Relaxed structures: Sr(111) on Ti-ended Ti2AlC(0001) (211 MAX structure)

The metal film is strained to fit the substrate, and the learned potential PET-MAD placed it. DFT then relaxed the substrate's upper half and the film's two nearest planes, with the rest of the film rigid.

The strained film alone (28 Sr atoms), relaxed in r2SCAN+rVV10:
28
Lattice="3.0494 -10.5635 0 10.673 -2.6409 0 0 0 36.1739" pbc="T T F"
Sr 5.491 -10.474 20.073
Sr 9.616 -10.114 20.074
Sr 3.089 -7.079 20.059
Sr 7.224 -6.697 20.074
Sr 11.351 -6.331 20.073
Sr 4.817 -3.299 20.074
Sr 8.972 -2.936 20.074
Sr 3.3 -9.482 23.609
Sr 7.443 -9.107 23.611
Sr 11.58 -8.731 23.609
Sr 5.042 -5.713 23.61
Sr 9.182 -5.334 23.616
Sr 2.644 -2.314 23.611
Sr 6.784 -1.944 23.613
Sr 7.654 -11.513 27.164
Sr 11.792 -11.136 27.164
Sr 5.258 -8.117 27.164
Sr 9.396 -7.74 27.164
Sr 2.862 -4.722 27.164
Sr 7 -4.345 27.164
Sr 0.466 -1.327 27.164
Sr 5.476 -10.507 30.666
Sr 9.614 -10.13 30.666
Sr 3.08 -7.111 30.666
Sr 7.218 -6.734 30.666
Sr 11.357 -6.357 30.666
Sr 4.822 -3.339 30.666
Sr 8.961 -2.961 30.666

The substrate's slab alone (26 Al, 26 C and 52 Ti atoms), relaxed in r2SCAN+rVV10:
104
Lattice="3.0494 -10.5635 0 10.673 -2.6409 0 0 0 36.1739" pbc="T T F"
Al 7.623 -11.444 5.5
Al 10.673 -11.444 5.5
Al 3.049 -8.803 5.5
Al 6.098 -8.803 5.5
Al 9.148 -8.803 5.5
Al 12.197 -8.803 5.5
Al 4.574 -6.162 5.5
Al 7.623 -6.162 5.5
Al 10.673 -6.162 5.5
Al 3.049 -3.521 5.5
Al 6.099 -3.521 5.5
Al 9.148 -3.521 5.5
Al 1.524 -0.88 5.5
Ti 12.197 -12.324 7.73
Ti 4.574 -9.683 7.73
Ti 7.623 -9.683 7.73
Ti 10.672 -9.683 7.73
Ti 3.049 -7.043 7.73
Ti 6.098 -7.043 7.73
Ti 9.148 -7.043 7.73
Ti 1.524 -4.402 7.73
Ti 4.574 -4.402 7.73
Ti 7.623 -4.402 7.73
Ti 10.672 -4.402 7.73
Ti 3.049 -1.761 7.73
Ti 6.098 -1.761 7.73
C 6.098 -10.564 8.892
C 9.148 -10.564 8.892
C 12.197 -10.564 8.892
C 4.574 -7.923 8.892
C 7.623 -7.923 8.892
C 10.673 -7.923 8.892
C 3.049 -5.282 8.892
C 6.098 -5.282 8.892
C 9.148 -5.282 8.892
C 1.524 -2.641 8.892
C 4.574 -2.641 8.892
C 7.623 -2.641 8.892
C 0 0 8.892
Ti 7.624 -11.444 10.03
Ti 10.673 -11.444 10.03
Ti 3.049 -8.803 10.03
Ti 6.099 -8.803 10.03
Ti 9.148 -8.803 10.03
Ti 12.198 -8.803 10.03
Ti 4.574 -6.162 10.03
Ti 7.624 -6.162 10.03
Ti 10.673 -6.162 10.03
Ti 3.049 -3.521 10.03
Ti 6.099 -3.521 10.03
Ti 9.148 -3.521 10.03
Ti 1.525 -0.88 10.03
Al 12.198 -12.324 12.305
Al 4.574 -9.683 12.305
Al 7.624 -9.683 12.305
Al 10.673 -9.683 12.305
Al 3.049 -7.042 12.305
Al 6.099 -7.042 12.305
Al 9.148 -7.042 12.305
Al 1.525 -4.401 12.305
Al 4.574 -4.401 12.305
Al 7.624 -4.401 12.305
Al 10.673 -4.401 12.305
Al 3.049 -1.761 12.305
Al 6.099 -1.761 12.305
Ti 7.623 -11.443 14.572
Ti 10.672 -11.443 14.572
Ti 3.049 -8.802 14.572
Ti 6.098 -8.802 14.572
Ti 9.148 -8.802 14.572
Ti 12.197 -8.802 14.572
Ti 4.573 -6.161 14.572
Ti 7.623 -6.161 14.572
Ti 10.672 -6.161 14.572
Ti 3.049 -3.52 14.572
Ti 6.098 -3.52 14.572
Ti 9.148 -3.52 14.572
Ti 1.524 -0.88 14.572
C 6.098 -10.563 15.747
C 9.148 -10.563 15.747
C 12.197 -10.563 15.747
C 4.574 -7.922 15.747
C 7.623 -7.922 15.747
C 10.672 -7.922 15.747
C 3.049 -5.281 15.747
C 6.098 -5.281 15.747
C 9.148 -5.281 15.747
C 1.524 -2.641 15.747
C 4.574 -2.641 15.747
C 7.623 -2.641 15.747
C -0.001 0 15.747
Ti 12.197 -12.324 16.864
Ti 4.574 -9.683 16.864
Ti 7.623 -9.683 16.864
Ti 10.672 -9.683 16.864
Ti 3.049 -7.042 16.864
Ti 6.098 -7.042 16.864
Ti 9.148 -7.042 16.864
Ti 1.524 -4.401 16.864
Ti 4.574 -4.401 16.864
Ti 7.623 -4.401 16.864
Ti 10.672 -4.401 16.864
Ti 3.049 -1.761 16.864
Ti 6.098 -1.761 16.864

The strained film alone (28 Sr atoms), relaxed in r2SCAN+rVV10:
28
Lattice="3.0494 -10.5635 0 10.673 -2.6409 0 0 0 36.1739" pbc="T T F"
Sr 5.907 -10.361 19.11
Sr 10.046 -9.983 19.11
Sr 3.511 -6.965 19.11
Sr 7.65 -6.588 19.11
Sr 1.115 -3.57 19.11
Sr 5.254 -3.192 19.11
Sr 9.392 -2.815 19.11
Sr 3.731 -9.359 22.599
Sr 7.87 -8.982 22.599
Sr 12.008 -8.605 22.599
Sr 5.474 -5.587 22.599
Sr 9.612 -5.209 22.599
Sr 3.078 -2.191 22.599
Sr 7.216 -1.814 22.599
Sr 8.083 -11.379 26.121
Sr 12.222 -11.001 26.121
Sr 5.687 -7.983 26.121
Sr 9.826 -7.606 26.121
Sr 3.291 -4.588 26.121
Sr 7.43 -4.211 26.121
Sr 0.895 -1.192 26.121
Sr 5.905 -10.373 29.623
Sr 10.044 -9.995 29.623
Sr 3.509 -6.977 29.623
Sr 7.648 -6.6 29.623
Sr 1.113 -3.582 29.623
Sr 5.252 -3.205 29.623
Sr 9.39 -2.827 29.623
